Relaxed point defects in Ba2BiTaO6 (R-3)

Each is one defect in a periodic cell, named by the atoms that it adds and removes. Nearby atoms may have rearranged, and its site needn't be the most stable one. Unless it was free, the lattice is the bulk crystal's, which may come from another functional.

O in place of one Ta atom (Ba12Bi6O37Ta5, charge -1), loosely relaxed in r2SCAN:
60
Lattice="0 3.5183 9.8126 0 10.5547 0 -9.1407 5.2774 0" pbc="T T T"
Bi -3.281 5.182 0.012
Bi -9.139 5.324 0.082
Bi -6.014 10.475 0.055
O -5.124 4.608 0.924
O -1.407 3.873 1.065
O -1.838 9.893 1.096
Ba -9.137 12.259 1.061
Ba -6.13 7.078 1.223
Ba -3.064 12.291 1.185
O -2.944 7.242 1.281
O -7.709 9.627 1.275
O -5.964 12.361 1.297
O -7.775 14.601 1.344
O -8.836 6.964 1.416
O -4.705 9.466 1.419
Ta -0.038 3.487 2.43
Ta -6.135 14.085 2.428
Ta -2.898 8.825 2.462
O -4.363 13.796 3.07
O -0.365 5.164 3.254
O -1.268 8.317 3.349
O -6.33 5.169 3.479
O -3.191 10.521 3.495
O -1.3 2.543 3.599
O -7.67 8.237 3.673
Ba -6.051 10.479 3.701
Ba -3.011 5.365 3.774
O -3.951 7.91 3.779
O -7.101 13.027 3.761
Ba -9.136 15.909 4.041
Bi -6.052 7.041 4.902
Bi -9.086 12.241 4.914
Bi -3.155 12.424 4.861
O -1.781 11.414 6.043
O -9.029 13.943 6.077
O -7.556 16.842 6.122
O -4.578 5.716 6.204
O -1.837 6.357 6.196
Ba -9.125 8.491 6.245
Ba -2.86 8.955 6.168
O -4.972 11.573 6.169
O -5.898 8.915 6.285
Ba -6.358 14.202 6.272
O -2.681 14.237 6.277
O -7.723 11.092 6.372
Ta -3.032 5.286 7.363
Ta -6.099 10.531 7.369
O -0.26 10.372 7.934
O -4.466 9.969 8.422
Ba -6.34 6.895 8.525
O -3.431 6.913 8.463
Ba -2.89 12.243 8.502
Ba -9.101 12.451 8.519
O -1.464 4.803 8.559
O -1.291 9.71 8.568
O -6.245 12.143 8.611
O -4.275 14.742 8.589
O -7.33 9.559 8.67
O -0.13 12.399 8.697
O -7.515 14.901 8.721

O in place of one Bi atom (Ba12Bi5O37Ta6, charge -1), loosely relaxed in r2SCAN:
60
Lattice="0 3.5183 9.8126 0 10.5547 0 -9.1407 5.2774 0" pbc="T T T"
Bi -6.121 10.514 0.152
O -9.017 7.622 1.032
Ba -2.671 12.267 1.024
O -7.217 14.512 0.982
Ba -6.517 6.706 1.053
Ba -0.111 7.409 1.111
O -1.641 4.394 1.214
O -2.945 7.077 1.172
O -2.196 9.706 1.158
O -4.574 4.53 1.27
O -7.9 10.185 1.432
O -5.511 12.42 1.375
O -8.417 15.215 1.4
O -4.952 9.154 1.572
Ta -3.219 8.793 2.437
Ta -9.112 8.891 2.436
Ta -5.938 13.965 2.51
O -1.339 2.521 3.379
O -6.34 5.148 3.411
O -7.648 8.204 3.441
O -7.341 13.081 3.442
O -1.538 8.182 3.457
Ba -3.003 5.255 3.629
O -3.389 10.332 3.619
O -0.363 5.138 3.682
Ba -6.177 10.552 3.721
Ba -0.025 10.601 3.727
O -4.228 7.602 3.751
O -4.59 13.596 3.819
Bi -6.015 7.026 4.838
Bi -0.129 7.049 4.833
Bi -3.021 12.313 4.903
O -5.742 9.031 6.043
O -1.869 6.421 6.102
Ba -3.052 8.838 6.121
O -4.674 5.885 6.223
O -1.567 11.148 6.209
Ba -6.154 14.057 6.208
O -9.003 14.23 6.16
O -2.763 14.266 6.178
O -7.563 11.177 6.251
O -4.723 11.674 6.284
O -7.907 16.842 6.283
Ba -9.12 8.795 6.573
Ta -3.032 5.275 7.309
Ta -6.097 10.544 7.335
Ta -0.014 10.581 7.378
O -1.526 4.85 8.368
O -7.193 9.398 8.365
Ba -6.066 6.961 8.51
O -3.275 7.055 8.532
O -1.465 9.461 8.513
O -4.414 9.845 8.49
O -0.359 12.073 8.494
O -4.289 14.883 8.47
O -7.7 15.124 8.5
Ba -0.019 7.085 8.573
O -6.302 12.082 8.587
Ba -3.012 12.328 8.604
Bi -3.066 8.823 9.793

O in place of one Bi atom (Ba12Bi5O37Ta6, charge -3), loosely relaxed in r2SCAN:
60
Lattice="0 3.5183 9.8126 0 10.5547 0 -9.1407 5.2774 0" pbc="T T T"
Bi -6.139 10.532 0.035
O -0.175 1.271 0.924
Ba -5.89 6.786 1.033
O -1.379 3.943 1.079
Ba -0.054 7.249 1.118
Ba -2.864 12.192 1.122
O -1.883 9.636 1.245
O -7.451 14.535 1.225
O -4.664 4.386 1.346
O -4.643 9.216 1.32
O -5.669 12.333 1.324
O -2.85 7.04 1.432
O -8.33 7.489 1.507
O -7.861 10.125 1.581
Ta -3.069 8.75 2.438
Ta -6.069 13.973 2.405
Ta -0.049 3.797 2.627
Ba -9.105 15.82 3.18
O -1.304 2.459 3.354
O -0.728 5.382 3.427
O -6.296 5.05 3.526
O -3.338 10.412 3.53
O -7.424 12.954 3.498
O -1.49 8.302 3.632
Ba -3.286 5.267 3.725
O -4.327 7.755 3.715
Ba -6.04 10.588 3.696
O -4.631 13.366 3.721
O -7.904 8.689 4.016
Bi -3.001 12.288 4.847
Bi -6.2 7.07 4.899
Bi -0.035 7.099 4.898
O -8.717 14.272 6.011
O -4.759 5.889 6.139
Ba -3.057 8.809 6.091
O -4.749 11.533 6.104
Ba -6.069 14.022 6.105
O -2.924 14.263 6.12
O -1.929 6.364 6.167
O -5.737 8.852 6.196
O -1.536 11.04 6.225
O -7.561 11.079 6.183
O -7.832 16.941 6.362
Ba -0.009 3.47 6.543
Ta -3.129 5.298 7.315
Ta -6.036 10.506 7.321
Ta -0.006 10.475 7.328
O -1.17 9.2 8.343
O -1.697 4.654 8.378
O -7.234 9.51 8.437
O -4.44 10.001 8.448
O -6.278 12.114 8.449
O -4.436 14.78 8.436
O -3.472 6.88 8.482
O -0.372 11.951 8.512
O -7.605 15.211 8.535
Ba -6.225 7.022 8.61
Ba -2.969 12.414 8.627
Ba -9.037 11.874 8.799
Bi -2.901 8.679 9.749

O in place of one Bi atom (Ba12Bi5O37Ta6, charge -2, atomic moments summing to 0.9 μB), loosely relaxed in r2SCAN:
60
Lattice="0 3.5183 9.8126 0 10.5547 0 -9.1407 5.2774 0" pbc="T T T"
Bi -3.059 5.312 0
Bi -6.119 10.515 0.148
O -9.003 7.609 1.022
Ba -2.682 12.297 1.027
O -7.215 14.512 0.974
Ba -6.529 6.699 1.065
Ba -0.095 7.407 1.115
O -2.911 7.148 1.22
O -2.207 9.773 1.177
O -1.584 4.406 1.327
O -4.609 4.517 1.398
O -7.904 10.196 1.441
O -5.496 12.408 1.399
O -8.427 15.204 1.381
O -4.955 9.146 1.563
Ta -3.21 8.788 2.43
Ta -9.124 8.89 2.421
Ta -5.924 13.97 2.515
O -1.319 2.486 3.385
O -6.419 5.124 3.448
O -7.618 8.172 3.403
O -7.377 13.048 3.408
O -1.538 8.205 3.462
O -3.412 10.328 3.648
Ba -2.979 5.257 3.669
Ba -6.183 10.54 3.72
Ba -0.048 10.583 3.723
O -0.3 5.07 3.788
O -4.227 7.604 3.756
O -4.618 13.601 3.863
Bi -6.047 7.012 4.819
Bi -0.075 7.049 4.837
Bi -3.03 12.307 4.905
O -5.777 9.037 6.044
O -1.854 6.406 6.123
Ba -3.065 8.819 6.108
O -8.922 14.262 6.119
O -4.672 5.845 6.186
O -1.579 11.133 6.212
O -7.587 11.211 6.235
O -4.763 11.706 6.237
Ba -6.146 14.067 6.212
O -2.746 14.246 6.162
O -7.907 16.885 6.27
Ba -9.118 8.812 6.51
Ta -3.045 5.28 7.322
Ta -6.081 10.556 7.343
Ta -0.019 10.572 7.383
O -1.538 4.806 8.371
O -7.218 9.429 8.361
O -4.455 9.967 8.415
O -4.303 14.815 8.446
O -3.336 6.949 8.483
Ba -6.11 6.97 8.472
Ba -0.005 7.039 8.55
O -1.349 9.43 8.459
O -0.349 12.078 8.492
O -7.649 15.177 8.488
O -6.359 12.119 8.569
Ba -2.981 12.371 8.602

Ba in place of one O atom (Ba13Bi6O35Ta6, charge +2), loosely relaxed in r2SCAN:
60
Lattice="0 3.5183 9.8126 0 10.5547 0 -9.1407 5.2774 0" pbc="T T T"
Bi -2.941 5.229 0.003
Bi -6.223 10.5 0.02
Ba -0.219 1.265 1.01
O -1.456 3.724 1.103
O -7.899 9.096 1.088
O -4.797 4.308 1.205
Ba -0.123 7.367 1.206
Ba -5.77 7.044 1.264
O -4.583 9.527 1.334
O -2.923 7.267 1.411
Ba -3.444 12.293 1.367
O -6.145 12.45 1.44
O -7.655 14.949 1.413
O -1.742 9.834 1.507
Ta -0.068 3.829 2.525
Ta -3.051 8.881 2.542
Ta -6.116 14.138 2.476
O -0.457 5.542 3.097
O -1.15 2.523 3.499
O -6.149 5.309 3.504
O -3.435 10.551 3.59
O -4.663 13.473 3.643
O -4.425 7.918 3.706
O -7.753 8.59 3.727
O -7.479 13.333 3.701
Ba -3.231 5.373 3.781
O -1.637 8.252 3.785
Ba -6.062 10.68 3.781
Ba -9.056 15.614 3.919
Bi -9.124 12.324 4.933
Bi -6.134 7.104 4.964
Bi -2.984 12.197 4.987
O -1.537 10.767 5.915
Ba -0.086 3.519 6.004
O -1.697 6.034 6.112
O -4.731 11.41 6.146
Ba -5.992 14.084 6.109
O -7.911 16.653 6.12
O -4.544 5.936 6.169
Ba -3.138 8.73 6.151
O -7.557 11.097 6.216
O -8.886 14.039 6.291
O -2.932 14.146 6.402
O -5.949 8.856 6.524
Ta -0.064 10.499 7.31
Ta -2.936 5.239 7.417
Ta -6.044 10.587 7.432
O -0.747 12.183 7.947
O -3.068 7.09 8.312
O -6.06 12.43 8.281
Ba -9.127 12.395 8.394
Ba -5.619 6.751 8.504
O -1.314 9.552 8.536
O -1.585 4.795 8.644
O -4.56 9.99 8.627
O -4.397 14.992 8.648
O -7.773 15.355 8.609
Ba -3.159 12.454 8.749
O -7.408 10.157 8.851
Bi -8.307 8.088 9.032

Ba in place of one Bi atom (Ba13Bi5O36Ta6, charge -1), loosely relaxed in r2SCAN:
60
Lattice="0 3.5183 9.8126 0 10.5547 0 -9.1407 5.2774 0" pbc="T T T"
Ba -0.004 10.554 0
Bi -6.088 10.552 0.063
O -1.463 4.06 1.229
Ba -6.001 6.975 1.198
Ba -0.099 6.957 1.216
Ba -3.061 12.409 1.215
O -4.867 4.463 1.253
O -2.843 7.23 1.293
O -2.08 9.936 1.262
O -8.627 7.261 1.447
O -4.75 9.291 1.425
O -7.865 9.935 1.36
O -5.721 12.322 1.436
O -7.63 14.337 1.363
Ta -9.113 8.817 2.47
Ta -3.077 8.823 2.466
Ta -6.1 14.013 2.475
O -6.369 5.109 3.548
O -1.442 8.305 3.496
O -1.274 2.486 3.556
O -0.374 5.199 3.567
O -4.471 13.516 3.614
Ba -3.065 5.274 3.679
O -4.264 7.706 3.668
O -3.383 10.393 3.657
Ba -6.08 10.549 3.712
Ba -9.126 15.861 3.733
O -7.681 8.404 3.779
O -7.238 12.986 3.754
Bi -0.004 7.036 4.908
Bi -6.078 7.057 4.906
Bi -3.066 12.29 4.905
O -1.463 10.942 6.033
Ba -0.022 3.491 6.081
O -1.913 6.363 6.052
Ba -3.064 8.798 6.1
O -4.881 11.641 6.141
Ba -6.08 14.074 6.133
O -4.677 5.832 6.204
O -5.764 8.953 6.156
O -8.769 14.149 6.246
O -7.701 11.044 6.314
O -2.781 14.238 6.263
O -7.872 16.862 6.252
Ta -3.043 5.335 7.337
Ta -6.067 10.526 7.345
Ta -0.03 10.532 7.342
O -1.508 5.009 8.44
O -3.419 7.023 8.379
O -4.395 10.055 8.384
O -0.515 12.092 8.359
O -1.275 9.415 8.455
O -6.3 12.119 8.517
Ba -6.082 6.941 8.6
O -7.065 9.414 8.551
Ba -9.046 12.392 8.593
Ba -3.14 12.37 8.614
O -4.273 14.884 8.564
O -7.677 15.292 8.581
Bi -3.053 8.799 9.75

Ta in place of one Ba atom (Ba11Bi6O36Ta7, charge +3), loosely relaxed in r2SCAN:
60
Lattice="0 3.5183 9.8126 0 10.5547 0 -9.1407 5.2774 0" pbc="T T T"
Bi -0.042 10.438 0.034
Bi -3.057 5.195 0.144
O -1.952 9.613 1.002
O -7.542 14.466 1.019
Ba -6.274 6.958 1.115
O -8.053 9.466 1.106
Ba -9.06 12.274 1.148
O -4.595 9 1.228
Ba -3.063 12.206 1.165
O -4.855 4.619 1.343
O -5.773 12.414 1.398
O -1.671 3.851 1.53
O -8.95 6.691 1.815
O -2.333 7.113 2.068
Ta -3.121 8.847 2.356
Ta -6.136 14.029 2.4
Ta -0.002 3.487 2.491
O -6.944 5.235 3.322
O -3.379 10.473 3.428
O -7.474 8.121 3.507
O -0.154 4.975 3.636
O -0.636 9.627 3.633
O -7.362 12.986 3.58
Ba -6.146 10.554 3.696
O -4.72 13.781 3.712
Ta -8.779 16.406 3.69
Ba -2.98 5.263 3.814
O -0.914 2.175 3.916
O -4.171 7.877 3.865
Bi -9.105 12.532 4.844
Bi -5.967 7.12 4.882
Bi -3.009 12.176 4.882
O -8.296 16.642 5.609
O -4.814 11.418 6.044
Ba -9.119 8.877 6.147
O -7.674 11.34 6.06
Ba -6.086 14.072 6.064
O -6.113 8.897 6.181
O -1.781 6.254 6.278
Ba -3.131 8.756 6.285
O -2.862 14.194 6.338
O -4.585 5.961 6.392
O -1.798 11.041 6.39
O -8.927 14.023 6.395
Ta -0.097 10.516 7.302
Ta -6.131 10.605 7.314
Ta -3.023 5.253 7.386
O -0.047 12.231 8.24
O -6.205 12.307 8.295
O -7.491 15.337 8.304
O -4.681 9.886 8.431
Ba -0.034 6.983 8.465
O -7.51 9.802 8.467
Ba -3.128 12.311 8.48
O -1.591 4.737 8.637
Ba -6.069 7.114 8.586
O -1.173 9.594 8.625
O -4.368 14.837 8.628
O -3.243 7.014 8.651
Bi -6.141 14.128 9.656

Ta in place of one Bi atom (Ba12Bi5O36Ta7, charge +2), loosely relaxed in r2SCAN:
60
Lattice="0 3.5183 9.8126 0 10.5547 0 -9.1407 5.2774 0" pbc="T T T"
Ta 0 0 0.001
Bi -3.059 5.281 0.028
O -9.05 6.945 1.166
Ba -6.2 7.04 1.187
O -4.43 9.47 1.242
O -7.893 9.651 1.232
O -1.488 9.801 1.171
Ba -2.998 12.236 1.182
Ba -9.089 12.388 1.195
O -5.973 12.57 1.218
O -7.765 14.914 1.158
O -1.552 4.05 1.32
O -4.863 4.625 1.314
O -2.737 7.194 1.294
Ta -3.034 8.77 2.448
Ta -0.036 3.521 2.45
Ta -6.075 14.105 2.452
O -7.618 8.095 3.511
O -3.15 10.448 3.515
O -7.438 13.095 3.514
O -1.272 2.432 3.582
O -0.215 5.067 3.588
O -6.441 5.156 3.578
O -4.296 7.859 3.573
O -1.517 8.197 3.599
Ba -0.019 10.534 3.604
O -4.64 13.528 3.583
Ba -3.046 5.298 3.691
Ba -6.077 10.552 3.691
Bi -6.184 7.033 4.897
Bi -9.139 12.319 4.908
Bi -2.958 12.314 4.918
Ba -3.067 8.795 6.124
Ba -6.094 14.056 6.127
O -4.498 5.825 6.228
Ba -9.121 8.813 6.212
O -7.627 11.155 6.211
O -4.848 11.492 6.242
O -2.701 14.198 6.223
O -8.928 14.282 6.228
O -7.871 16.914 6.226
O -1.702 6.259 6.298
O -5.997 8.903 6.288
O -1.528 11.25 6.298
Ta -3.061 5.244 7.364
Ta -6.112 10.579 7.364
Ta -9.108 15.835 7.365
O -6.408 12.152 8.522
O -4.286 14.719 8.487
O -7.594 15.298 8.494
O -1.389 4.431 8.646
O -3.17 6.779 8.597
Ba -0.053 6.958 8.623
Ba -6.143 7.109 8.629
O -7.661 9.543 8.635
O -1.252 9.694 8.577
O -4.718 9.871 8.566
Ba -2.944 12.305 8.627
O -0.099 12.397 8.641
Bi -6.084 14.069 9.789

Bi in place of one O atom (Ba12Bi7O35Ta6, charge +3), loosely relaxed in r2SCAN:
60
Lattice="0 3.5183 9.8126 0 10.5547 0 -9.1407 5.2774 0" pbc="T T T"
Ba -3.901 12.587 0.689
O -7.972 9.333 0.832
O -5.008 4.42 1.096
Ba -5.962 7.049 1.205
Ba -0.016 7.233 1.168
O -1.65 9.607 1.261
O -1.446 3.617 1.404
O -2.889 7.049 1.388
O -4.462 9.432 1.355
O -7.785 14.831 1.428
O -6.352 12.472 1.464
Bi -1.362 12.101 2.124
Ta -3.003 8.785 2.482
Ta -8.821 9.074 2.513
Ta -6.178 14.167 2.474
O -9.083 10.754 3.21
O -7.219 8.48 3.291
O -6.238 5.331 3.477
O -4.645 13.492 3.5
Ba -3.044 5.269 3.641
O -4.259 7.702 3.632
O -1.439 8.069 3.615
Ba -5.857 10.778 3.698
O -3.15 10.229 3.761
O -7.418 13.379 3.844
O -0.756 2.737 3.893
Ba -8.906 15.569 4.023
Bi -5.977 7.099 4.851
Bi -9.102 12.3 4.919
Bi -2.993 12.306 4.969
O -4.511 5.791 5.935
O -1.708 6.063 6.129
Ba -2.965 8.777 6.099
O -7.433 10.957 6.071
Ba -6.042 14.081 6.126
O -4.663 11.558 6.164
Ba -9.129 8.768 6.274
O -1.523 11.217 6.296
O -2.811 14.068 6.308
O -9.066 14.153 6.341
O -7.85 16.709 6.254
O -5.613 8.88 6.391
Ta -3.096 5.263 7.253
Ta -6.019 10.547 7.32
Ta -0.017 10.542 7.409
O -3.4 6.95 8.24
O -6.308 12.273 8.318
O -4.574 14.895 8.305
Ba -6.189 7.069 8.414
Ba -0.17 7.022 8.472
O -7.267 9.597 8.528
O -0.116 12.26 8.518
O -1.769 4.716 8.64
O -1.326 9.655 8.63
O -4.461 10.1 8.626
Ba -3.033 12.431 8.639
O -7.685 15.177 8.565
Bi -6.238 13.955 9.707
Bi -9.062 8.778 9.783
Bi -3.085 8.894 9.766

Bi in place of one O atom (Ba12Bi7O35Ta6, charge +5), relaxed in r2SCAN:
60
Lattice="0 3.5183 9.8126 0 10.5547 0 -9.1407 5.2774 0" pbc="T T T"
O -1.301 3.797 1.031
Ba -5.173 7.295 0.995
O -7.595 14.663 1.095
O -4.734 4.309 1.246
Ba -0.007 7.201 1.191
O -7.734 8.691 1.238
O -4.238 9.703 1.167
Ba -3.166 12.322 1.223
O -2.665 7.397 1.345
Bi -7.863 6.246 1.475
O -1.405 9.915 1.469
O -6.017 12.378 1.582
Ta -6.079 14.08 2.447
Ta -0.062 3.648 2.518
Ta -2.924 8.95 2.518
O -6.437 5.639 2.948
O -0.246 5.372 3.187
O -1.291 2.513 3.478
O -4.376 8.111 3.535
O -3.159 10.626 3.535
Ba -3.138 5.486 3.706
Ba -6.015 10.523 3.717
O -7.509 13.534 3.723
O -1.59 8.227 3.8
O -4.735 13.802 3.805
O -7.823 8.38 3.881
Ba -0.201 10.454 4.04
Bi -6.259 7.128 4.938
Bi -9.118 12.352 4.929
Bi -3.099 12.363 4.909
Ba -0.098 3.515 6.052
O -4.562 5.896 6.081
O -4.877 11.344 6.075
O -1.754 6.147 6.205
Ba -3.154 8.791 6.161
O -1.579 11.124 6.182
Ba -6.11 14.1 6.174
O -7.91 16.768 6.232
O -8.929 14.124 6.255
O -2.907 14.161 6.418
O -6.146 8.789 6.467
O -7.706 11.051 6.451
Ta -3.16 5.332 7.298
Ta -0.06 10.433 7.378
Ta -6.087 10.543 7.424
O -3.294 6.998 8.41
O -1.325 9.37 8.405
O -4.453 9.875 8.408
O -6.005 12.312 8.373
Ba -3.226 12.315 8.384
O -0.569 12.021 8.503
Ba -9.068 12.257 8.535
O -4.639 15.054 8.522
Ba -6.084 7.058 8.631
O -7.746 15.264 8.61
O -1.836 4.665 8.695
O -7.175 9.889 9.12
Bi -0.414 13.844 9.442
Bi -2.914 8.642 9.759
Bi -6.089 14.093 9.796

Bi in place of one O atom (Ba12Bi7O35Ta6, charge +2, atomic moments summing to 0.8 μB), loosely relaxed in r2SCAN:
60
Lattice="0 3.5183 9.8126 0 10.5547 0 -9.1407 5.2774 0" pbc="T T T"
Ba -3.84 12.565 0.687
O -7.863 9.138 0.819
O -4.955 4.403 1.144
Ba -0.041 7.329 1.137
Ba -6.004 7.026 1.242
O -1.388 3.877 1.318
O -2.819 7.105 1.346
O -4.479 9.402 1.322
O -1.688 9.732 1.324
O -6.339 12.473 1.42
O -7.74 14.872 1.464
Bi -1.339 12.06 2.254
Ta -3.046 8.781 2.505
Ta -8.88 9.164 2.481
Ta -6.163 14.122 2.47
O -8.747 10.908 3.079
O -7.378 8.371 3.357
O -6.144 5.255 3.546
O -4.622 13.387 3.484
Ba -3.085 5.185 3.629
O -4.283 7.625 3.564
O -1.447 8.126 3.613
Ba -5.954 10.739 3.72
O -3.348 10.151 3.817
O -0.986 3.244 3.876
O -7.373 13.337 3.863
Ba -8.791 15.526 4.093
Bi -5.985 7.099 4.857
Bi -9.111 12.283 4.907
Bi -3.007 12.262 4.899
O -4.546 5.841 6.001
O -1.762 6.057 6.031
Ba -2.961 8.765 6.126
O -7.482 10.956 6.103
Ba -5.999 14.061 6.14
O -1.459 11.203 6.241
O -4.691 11.519 6.151
O -2.963 14.066 6.223
Ba -0.015 3.464 6.277
O -7.796 16.699 6.305
O -5.632 8.867 6.399
O -9.031 14.117 6.381
Ta -3.091 5.238 7.217
Ta -6.027 10.547 7.336
Ta -0.009 10.541 7.427
O -3.293 6.903 8.275
O -6.276 12.293 8.287
O -4.53 14.883 8.332
O -1.652 4.593 8.43
Ba -6.182 7.069 8.447
Ba -0.182 7.02 8.502
O -0.145 12.254 8.525
O -7.284 9.6 8.551
O -1.359 9.666 8.593
O -4.494 10.096 8.627
Ba -3.046 12.415 8.613
O -7.716 15.169 8.621
Bi -6.248 13.929 9.739
Bi -9.099 8.838 9.789
Bi -3.06 8.904 9.803

Bi in place of one Ba atom (Ba11Bi7O36Ta6, charge +3), loosely relaxed in r2SCAN:
60
Lattice="0 3.5183 9.8126 0 10.5547 0 -9.1407 5.2774 0" pbc="T T T"
Bi -3.102 5.229 0.049
Bi -6.087 10.564 0.043
Bi -9.078 5.324 0.103
O -8.812 7.259 1.131
O -1.917 9.785 1.202
Ba -3.092 12.291 1.226
O -4.773 4.558 1.315
Ba -6.057 7.039 1.25
Ba -0.008 7.096 1.337
O -4.639 9.396 1.319
O -5.871 12.508 1.293
O -7.54 14.713 1.273
O -7.944 9.872 1.376
O -1.59 3.987 1.519
O -2.86 7.167 1.478
Ta -0.006 3.466 2.469
Ta -3.03 8.875 2.459
Ta -6.096 14.071 2.459
O -7.39 8.081 3.519
O -0.998 2.134 3.641
O -3.442 10.485 3.566
O -7.348 13.086 3.581
O -4.535 13.472 3.562
O -6.218 5.23 3.675
Ba -3.088 5.304 3.726
O -4.428 7.772 3.728
O -1.532 8.431 3.666
Ba -6.142 10.542 3.699
O -0.223 4.917 3.759
Bi -0.012 10.624 4.208
Bi -3.087 12.288 4.849
Bi -6.086 7.056 4.86
Bi 0 7.071 4.938
O -7.879 16.892 5.826
O -1.355 10.98 5.913
O -8.739 14.335 5.95
O -6.048 8.821 6.112
Ba -3.155 8.789 6.131
Ba -6.004 14.091 6.124
O -2.953 14.362 6.146
Ba -0.002 3.546 6.156
O -4.75 6.073 6.2
O -4.779 11.42 6.181
O -1.818 6.405 6.266
O -7.621 11.249 6.266
Ta -3.014 5.305 7.4
Ta -6.116 10.556 7.383
Ta -9.132 15.774 7.411
O -0.266 12.167 8.29
O -7.523 15.282 8.302
O -1.198 9.454 8.383
O -1.564 4.697 8.473
O -7.437 9.547 8.474
O -4.611 9.802 8.462
O -6.224 12.112 8.52
O -4.354 14.833 8.501
O -3.356 6.896 8.576
Ba -6.071 7.07 8.594
Ba -9.094 12.245 8.634
Ba -3.107 12.348 8.654

Bi in place of one Ba atom (Ba11Bi7O36Ta6, charge +1), loosely relaxed in r2SCAN:
60
Lattice="0 3.5183 9.8126 0 10.5547 0 -9.1407 5.2774 0" pbc="T T T"
Bi -0.025 0.045 0.08
Bi -3.051 5.219 0.104
Bi -6.065 10.572 0.05
O -8.887 7.296 1.133
O -7.484 14.549 1.117
Ba -6.11 7.029 1.212
O -1.913 9.793 1.164
Ba -3.036 12.283 1.241
Ba -0.016 7.109 1.287
O -4.658 9.338 1.301
O -8.025 9.936 1.298
O -5.706 12.46 1.309
O -4.771 4.613 1.389
O -2.767 7.168 1.395
O -1.652 4.048 1.538
Ta -9.117 8.775 2.475
Ta -3.044 8.842 2.473
Ta -6.135 14.064 2.457
O -7.447 8.232 3.418
O -3.427 10.49 3.516
O -7.405 12.934 3.456
O -4.279 7.764 3.638
O -1.496 8.448 3.635
O -6.549 15.628 3.607
O -1.004 2.207 3.665
O -0.281 4.987 3.744
Ba -3.059 5.283 3.736
Ba -6.103 10.565 3.692
O -4.609 13.538 3.665
Bi -0.03 10.614 4.226
Bi -6.113 7.063 4.847
Bi -9.126 12.346 4.91
Bi -3.065 12.302 4.873
O -1.49 10.892 5.924
O -8.715 14.357 5.93
O -8.109 16.935 5.902
O -5.96 8.979 6.148
Ba -6.01 14.063 6.146
Ba -0.012 3.614 6.173
Ba -3.136 8.751 6.155
O -7.582 11.315 6.233
O -2.779 14.25 6.23
O -4.551 5.9 6.297
O -1.755 6.362 6.318
O -4.734 11.53 6.254
Ta -3.033 5.277 7.403
Ta -6.101 10.558 7.378
Ta 0 10.556 7.39
O -1.205 9.437 8.345
O -0.357 12.184 8.319
O -7.529 15.367 8.293
O -7.447 9.569 8.449
O -1.479 4.678 8.53
O -4.632 9.839 8.504
O -6.276 12.138 8.55
O -4.288 14.735 8.538
Ba -6.03 7.1 8.63
Ba -9.099 12.251 8.614
O -3.315 6.821 8.653
Ba -3.119 12.298 8.651

Bi in place of one Ta atom (Ba12Bi7O36Ta5, charge -2), loosely relaxed in r2SCAN:
60
Lattice="0 3.5183 9.8126 0 10.5547 0 -9.1407 5.2774 0" pbc="T T T"
Bi -6.064 10.529 0.048
Bi -3.074 5.226 0.059
Bi -0.036 10.551 0.054
O -5.181 4.571 1.121
Ba -6.134 7.025 1.158
O -7.962 9.782 1.185
O -1.853 9.899 1.225
Ba -9.137 12.247 1.194
Ba -3.103 12.279 1.204
O -1.575 3.878 1.274
O -2.647 7.162 1.358
O -4.577 9.141 1.433
O -5.838 12.404 1.391
O -7.837 14.503 1.381
O -8.768 7.124 1.51
Ta -6.168 14.094 2.43
Ta 0 3.518 2.452
Ta -2.971 8.773 2.475
O -0.371 5.188 3.397
O -6.491 5.15 3.547
O -1.301 8.362 3.525
O -3.3 10.463 3.515
O -4.562 13.725 3.475
O -7.566 8.435 3.632
O -1.177 2.529 3.721
Ba -3.002 5.287 3.745
Ba -6.034 10.588 3.698
O -7.285 12.967 3.682
Ba -9.139 15.896 3.712
O -3.956 7.74 3.784
Bi -6.064 7.085 4.847
Bi -9.103 12.313 4.854
Bi -3.075 12.336 4.86
Ba -0.023 3.539 6.145
O -1.789 11.156 6.086
O -4.875 11.62 6.148
Ba -6.076 14.07 6.126
O -7.73 17.102 6.083
O -4.647 5.817 6.249
O -1.853 6.329 6.22
Ba -3.029 8.79 6.174
O -5.725 8.925 6.203
O -7.608 11.01 6.183
O -8.725 13.977 6.156
O -2.785 14.228 6.257
Ta -6.072 10.535 7.343
Ta -3.066 5.293 7.379
Bi -9.139 15.832 7.356
O -1.529 4.818 8.537
O -3.414 6.906 8.514
Ba -6.108 7.041 8.543
O -7.287 9.499 8.501
O -4.489 10.012 8.47
O -6.355 12.157 8.462
O -1.406 9.284 8.635
Ba -9.116 12.289 8.574
Ba -3.064 12.316 8.593
O -0.413 12.407 8.562
O -4.266 14.764 8.572
O -7.352 15.23 8.633
